Relaxed surfaces of Bi3Ir3O11 (Pn-3)

Miller indices refer to the conventional cell with roughly a = 9.5 Å. A slab's termination, or an adsorbate's site, needn't be the most stable one. Unless it was free, the lattice is the bulk crystal's, which may come from another functional.

A (100) slab (24 Bi, 24 Ir and 88 O atoms), relaxed in r2SCAN with the first 80 atoms held:
136
Lattice="9.4008 0 0 0 9.4008 0 0 0 34.0254" pbc="T T F"
Ir 7.051 2.35 11.449
O 6.993 0.382 11.523
O 7.108 4.318 11.523
O 0.79 6.993 11.93
O 3.911 7.108 11.93
Bi 4.7 0 12.312
Bi 0 4.7 12.312
O 5.49 2.293 12.694
O 8.611 2.408 12.694
O 2.293 5.082 13.102
O 2.408 9.019 13.102
Ir 2.35 7.051 13.176
O 2.35 2.35 13.346
Bi 5.805 5.805 13.417
Bi 8.296 8.296 13.417
O 8.012 6.089 13.701
O 6.089 8.012 13.701
O 4.318 0.79 14.605
O 0.382 3.911 14.605
O 0.382 0.79 14.72
Ir 2.35 0.863 14.663
O 7.051 1.033 14.663
Ir 5.564 2.35 14.663
Ir 8.537 2.35 14.663
O 7.051 3.667 14.663
Ir 2.35 3.837 14.663
O 4.318 3.911 14.72
O 1.033 7.051 14.663
O 3.667 7.051 14.663
O 6.089 6.089 15.624
O 8.012 8.012 15.624
Bi 8.296 5.805 15.908
Bi 5.805 8.296 15.908
O 2.35 2.35 15.979
Ir 2.35 7.051 16.149
O 2.408 5.082 16.223
O 2.293 9.019 16.223
O 8.611 2.293 16.631
O 5.49 2.408 16.631
Bi 0 0 17.013
Bi 4.7 4.7 17.013
O 3.911 6.993 17.395
O 0.79 7.108 17.395
O 7.108 0.382 17.802
O 6.993 4.318 17.802
Ir 7.051 2.35 17.876
O 7.051 7.051 18.046
Bi 3.596 1.104 18.117
Bi 1.104 3.596 18.117
O 1.388 1.388 18.401
O 3.312 3.312 18.401
O 5.082 5.49 19.305
O 9.019 8.611 19.305
O 5.734 2.35 19.363
O 8.367 2.35 19.363
O 9.019 5.49 19.42
Ir 7.051 5.564 19.363
O 2.35 5.734 19.363
Ir 0.863 7.051 19.363
Ir 3.837 7.051 19.363
O 2.35 8.367 19.363
Ir 7.051 8.537 19.363
O 5.082 8.611 19.42
O 3.312 1.388 20.325
O 1.388 3.312 20.325
Bi 1.104 1.104 20.609
Bi 3.596 3.596 20.609
O 7.051 7.051 20.68
Ir 7.051 2.35 20.85
O 6.993 0.382 20.924
O 7.108 4.318 20.924
O 0.79 6.993 21.331
O 3.911 7.108 21.331
Bi 4.7 0 21.713
Bi 0 4.7 21.713
O 5.49 2.293 22.095
O 8.611 2.408 22.095
O 2.293 5.082 22.503
O 2.408 9.019 22.503
Ir 2.35 7.051 22.576
O 8.819 2.284 7.344
Bi 9.323 0.129 7.794
O 0.872 7.073 8.096
O 7.198 0.456 8.405
O 7.012 4.335 8.44
Ir 7.232 2.498 8.453
Bi 1.001 3.543 8.731
O 7.025 7.097 8.722
Bi 4.057 1.238 8.896
O 1.386 1.305 8.905
O 3.26 3.269 8.859
O 5.701 2.365 9.851
O 5.055 5.566 9.905
Ir 7.02 5.552 9.908
Ir 0.867 7.029 9.906
Ir 7.037 8.563 9.948
O 9.042 8.636 9.867
O 8.376 2.344 9.998
O 9.011 5.461 10.032
O 2.384 5.683 9.996
Ir 3.835 7.071 10.032
O 2.316 8.362 10.032
O 5.059 8.674 10.031
O 3.39 1.395 10.897
O 1.367 3.279 10.862
Bi 3.582 3.892 10.916
Bi 1.265 1.035 11.19
O 7.01 7.028 11.239
O 2.309 2.328 22.786
Bi 5.966 5.735 22.836
O 8.09 6.095 23.128
Bi 8.282 8.593 23.109
O 6.068 7.979 23.163
O 4.31 0.76 23.994
O 7.085 0.982 24.03
Ir 8.535 2.371 23.993
O 7.016 3.662 23.994
O 0.358 3.974 23.995
O 3.675 7.044 24.027
O 0.355 0.866 24.12
Ir 2.32 0.851 24.117
Ir 5.567 2.329 24.119
Ir 2.336 3.863 24.078
O 4.342 3.936 24.159
O 1.001 7.066 24.174
Bi 8.757 5.939 25.129
O 6.086 6.006 25.12
O 7.961 7.969 25.167
O 2.325 2.397 25.303
Bi 5.702 8.243 25.295
O 2.497 5.156 25.62
Ir 2.532 7.199 25.572
O 2.312 9.036 25.586
O 5.573 2.373 25.929
Bi 4.623 4.83 26.231
O 4.119 6.984 26.682

A (110) slab (24 Bi, 24 Ir and 88 O atoms), relaxed in r2SCAN with the first 58 atoms held:
136
Lattice="9.4008 0 0 0 13.2947 0 0 0 27.5477" pbc="T T F"
O 4.318 2.261 11.382
O 5.082 8.908 11.382
O 0.382 2.18 11.463
Ir 2.35 2.272 11.475
O 9.019 8.827 11.463
Ir 7.051 8.92 11.475
O 7.051 2.393 11.595
O 2.35 4.255 11.595
O 2.35 9.04 11.595
O 7.051 10.902 11.595
O 2.293 0.288 11.698
O 7.108 6.936 11.698
Bi 0 0 12.526
Ir 5.564 3.324 12.526
Ir 8.537 3.324 12.526
Bi 0 6.647 12.526
Ir 0.863 9.971 12.526
Ir 3.837 9.971 12.526
O 2.293 6.359 13.355
O 7.108 13.006 13.355
O 2.35 2.393 13.457
O 7.051 4.255 13.457
O 7.051 9.04 13.457
O 2.35 10.902 13.457
Ir 2.35 4.375 13.578
O 0.382 4.468 13.589
Ir 7.051 11.022 13.578
O 9.019 11.115 13.589
O 4.318 4.387 13.67
O 5.082 11.034 13.67
O 8.611 1.891 13.877
O 0.79 8.539 13.877
O 5.49 1.973 13.959
O 3.911 8.62 13.959
Bi 3.596 0 14.088
Bi 5.805 6.647 14.088
O 1.388 0 14.49
O 8.012 6.647 14.49
Ir 7.051 1.051 14.798
Ir 2.35 7.699 14.798
O 2.408 4.152 15.562
O 6.993 10.799 15.562
O 5.734 0 15.85
O 8.367 0 15.85
O 3.312 1.36 15.85
Bi 1.104 1.762 15.85
Bi 4.7 3.324 15.85
Bi 8.296 4.886 15.85
O 6.089 5.287 15.85
O 1.033 6.647 15.85
O 3.667 6.647 15.85
O 6.089 8.007 15.85
Bi 8.296 8.409 15.85
Bi 4.7 9.971 15.85
Bi 1.104 11.533 15.85
O 3.312 11.935 15.85
O 6.993 2.495 16.138
O 2.408 9.143 16.138
O 1.321 0.965 6.699
O 8.078 7.611 6.698
O 4.026 2.024 7.423
O 5.375 8.671 7.423
Bi 5.652 0.131 7.606
Bi 3.749 6.778 7.606
O 7.854 0.374 7.727
O 1.547 7.022 7.728
Ir 2.44 1.13 7.977
Ir 6.96 7.777 7.978
O 6.861 4.081 8.934
Bi 0.733 5.444 8.858
O 2.54 10.729 8.934
Bi 8.668 12.092 8.858
O 3.277 5.283 9.086
O 5.757 6.641 9.077
O 8.314 6.596 9.129
O 6.124 11.93 9.086
O 1.087 13.243 9.129
O 3.643 13.289 9.077
O 5.985 1.417 9.263
Bi 4.626 3.262 9.292
O 3.415 8.064 9.263
Bi 4.775 9.909 9.292
Bi 8.029 2.171 9.509
O 2.438 2.416 9.492
Bi 1.371 8.818 9.509
O 6.964 9.064 9.492
Ir 6.991 5.576 10.23
Ir 2.41 12.223 10.23
O 8.062 0.013 10.523
O 1.338 6.66 10.523
O 5.467 4.724 11.148
O 8.552 4.732 11.145
Bi 3.46 6.278 11.06
O 0.849 11.38 11.145
O 3.933 11.371 11.148
Bi 5.941 12.926 11.06
Ir 2.342 5.629 16.924
Ir 7.059 12.277 16.924
O 8.04 6.64 17.256
O 1.361 13.287 17.256
Bi 3.633 0.062 17.69
O 3.895 4.662 17.741
Bi 5.768 6.709 17.69
O 5.506 11.31 17.741
O 0.751 4.858 17.863
O 8.65 11.505 17.863
O 9.011 2.312 18
O 0.39 8.959 18
Ir 7.059 2.226 18.127
O 5.079 2.331 18.056
Ir 2.342 8.874 18.127
O 4.322 8.978 18.056
O 7.031 4.206 18.201
O 2.37 10.853 18.201
O 7.086 0.304 18.313
O 2.33 2.352 18.296
O 2.315 6.951 18.313
O 7.071 9 18.296
Ir 0.798 3.411 19.124
Ir 8.603 10.058 19.123
Ir 3.79 3.394 19.189
Bi 9.087 6.585 19.227
Ir 5.61 10.042 19.188
Bi 0.313 13.232 19.227
O 7.007 6.329 19.809
O 2.394 12.976 19.808
O 7.223 2.465 20.075
Ir 6.893 4.357 20.124
O 8.927 4.569 20.111
O 2.178 9.113 20.075
Ir 2.508 11.005 20.124
O 0.474 11.217 20.111
O 2.263 3.901 20.223
O 7.137 10.547 20.223
O 5.062 4.208 20.34
O 4.339 10.858 20.338

A (111) slab (24 Bi, 24 Ir and 88 O atoms), relaxed in r2SCAN with the first 64 atoms held:
136
Lattice="13.2947 0 0 6.6473 11.5135 0 0 0 26.7424" pbc="T T F"
Ir 5.596 0.607 11.156
Ir 9.971 4.543 11.156
Ir 4.375 6.364 11.156
O 4.756 2.413 11.305
O 8.827 2.912 11.305
O 6.359 6.188 11.305
O 10.902 6.294 11.254
O 15.687 6.294 11.254
O 13.295 10.438 11.254
O 13.295 1.571 11.459
Bi 13.295 7.676 11.458
O 8.007 10.728 11.459
O 18.582 10.728 11.459
O 9.143 0.12 11.746
O 2.18 3.536 11.746
O 8.62 7.858 11.746
O 11.403 3.702 12.217
O 17.681 8.024 12.217
O 10.799 11.3 12.217
Bi 1.762 1.017 12.734
Bi 11.533 1.017 12.734
O 13.583 5.232 12.658
O 11.034 8.648 12.658
O 15.267 9.147 12.658
Bi 6.647 9.479 12.734
O 6.647 1.075 12.775
O 4.255 5.219 12.775
O 9.04 5.219 12.775
Ir 15.567 5.15 12.873
Ir 9.971 6.971 12.873
Ir 14.346 10.907 12.873
O 6.647 3.838 13.062
O 0 0 13.68
Ir 12.243 4.445 13.87
Ir 16.618 8.381 13.87
Ir 11.022 10.202 13.87
Bi 4.886 2.821 14.009
Bi 8.409 2.821 14.009
O 13.295 2.763 13.968
Bi 6.647 5.872 14.009
O 9.04 10.132 13.968
O 17.549 10.132 13.968
O 11.322 6.204 14.085
O 15.555 6.703 14.085
O 13.006 10.12 14.085
O 8.539 0.135 14.526
O 2.495 4.051 14.526
O 8.908 7.327 14.526
O 4.468 0.302 14.997
O 10.799 3.718 14.997
O 4.675 7.493 14.997
O 6.647 2.267 15.283
O 5.287 4.623 15.283
O 8.007 4.623 15.283
Bi 13.295 7.676 15.284
O 11.115 0.926 15.438
O 1.891 1.425 15.438
O 6.936 9.163 15.438
O 13.295 4.913 15.488
O 10.902 9.057 15.488
O 15.687 9.057 15.488
Ir 14.346 3.231 15.587
Ir 8.92 8.988 15.587
Ir 16.618 10.809 15.587
O 3.161 0.058 6.861
O 11.664 2.709 6.861
O 5.117 8.747 6.861
O 13.295 7.676 7.81
Ir 3.576 0.756 8.35
Ir 10.852 2.718 8.35
Ir 5.515 8.039 8.35
O 9.032 2.323 8.518
O 4.143 2.53 8.518
O 6.767 6.661 8.518
Bi 15.029 6.431 8.77
Bi 11.349 6.796 8.77
Bi 13.505 9.8 8.77
O 15.022 4.071 9.182
O 9.309 7.982 9.182
O 15.553 10.974 9.182
O 11.172 4.187 9.541
O 17.377 7.582 9.541
O 11.335 11.258 9.541
Bi 0 0 9.933
O 2.436 1.377 9.915
O 10.884 1.421 9.915
O 13.219 6.064 9.912
O 14.728 8.416 9.912
O 11.937 8.547 9.912
O 6.622 8.716 9.915
Ir 8.897 1.227 10.112
O 6.943 1.436 10.055
Ir 3.262 3.195 10.112
O 4.42 4.783 10.055
O 8.58 5.295 10.055
Ir 7.784 7.091 10.112
Bi 6.647 3.838 10.726
Bi 13.376 3.916 10.751
Bi 9.998 9.485 10.751
Bi 16.51 9.626 10.751
Bi 0 0 16.016
Bi 10.08 5.725 15.992
Bi 16.591 5.867 15.992
Bi 13.213 11.435 15.992
Ir 3.386 0.643 16.63
Ir 11.045 2.611 16.63
Ir 5.511 8.26 16.63
O 12.999 2.402 16.688
O 18.01 10.057 16.688
O 8.875 10.569 16.688
O 9.058 2.417 16.827
O 4.211 2.461 16.827
Bi 6.647 3.838 16.809
O 6.673 6.636 16.827
O 14.652 6.804 16.831
O 11.861 6.936 16.831
O 13.37 9.287 16.831
O 15.255 4.093 17.201
O 9.212 7.769 17.201
O 15.417 11.164 17.201
O 11.036 4.377 17.561
O 17.281 7.369 17.561
O 11.567 11.281 17.561
Bi 13.084 5.551 17.972
Bi 15.24 8.556 17.972
Bi 11.56 8.92 17.972
O 2.505 1.307 18.225
O 10.91 1.515 18.225
O 6.527 8.691 18.225
Ir 9.09 1.12 18.392
Ir 3.072 3.081 18.392
Ir 7.78 7.313 18.392
O 13.295 7.676 18.932
O 8.278 1.13 19.882
O 3.487 3.78 19.882
O 8.178 6.604 19.882
